Relaxed crystal structures

Na3Fe4O8 (R-3m), relaxed in r2SCAN:
{"group": "R-3m", "cell": {"a": 5.965, "c": 16.165}, "sites": [["Fe", "3a", 0, 0, 0], ["Fe", "9e", 0.5, 0, 0], ["Na", "9d", 0.5, 0, 0.5], ["O", "6c", 0, 0, 0.2672], ["O", "18h", 0.5071, 0.4929, 0.2696]]}

NaFe2O4 (P2/m), relaxed in r2SCAN:
{"group": "P2/m", "cell": {"a": 5.002, "b": 2.925, "c": 5.714, "beta": 105.91}, "sites": [["Na", "1a", 0, 0, 0], ["Fe", "1f", 0, 0.5, 0.5], ["Fe", "1g", 0.5, 0, 0.5], ["O", "2m", 0.2058, 0, 0.6783], ["O", "2n", 0.253, 0.5, 0.3153]]}

NaFe2O4 (P21/m), relaxed in r2SCAN:
{"group": "P2_1/m", "cell": {"a": 5.036, "b": 5.882, "c": 5.884, "beta": 108.09}, "sites": [["Fe", "2a", 0, 0, 0], ["Fe", "2e", 0.4812, 0.25, -0.044], ["Na", "2e", 0.691, 0.25, 0.4875], ["O", "4f", 0.376, 0.0067, 0.1829], ["O", "2e", 0.8976, 0.25, 0.1651], ["O", "2e", 0.9048, 0.75, 0.1999]]}

AgFe2O4 (P-1), relaxed in r2SCAN:
{"group": "P-1", "cell": {"a": 5.835, "b": 5.893, "c": 6.019, "alpha": 89.68, "beta": 89.63, "gamma": 60.34}, "sites": [["Ag", "2i", 0.2446, 0.0046, 0.4945], ["Fe", "1a", 0, 0, 0], ["Fe", "1c", 0, 0.5, 0], ["Fe", "1d", 0.5, 0, 0], ["Fe", "1e", 0.5, 0.5, 0], ["O", "2i", 0.1486, 0.6807, 0.8441], ["O", "2i", 0.1674, 0.1435, 0.8227], ["O", "2i", 0.3112, 0.3401, 0.1532], ["O", "2i", 0.3111, 0.8438, 0.1686]]}

Na2Fe3O6 (C2/m), relaxed in r2SCAN:
{"group": "C2/m", "cell": {"a": 5.116, "b": 8.94, "c": 5.675, "beta": 106.74}, "sites": [["Fe", "2a", 0, 0, 0], ["Fe", "4g", 0, 0.3297, 0], ["Na", "4h", 0, 0.1672, 0.5], ["O", "4i", 0.2447, 0, 0.8203], ["O", "8j", 0.7733, 0.1673, 0.8051]]}
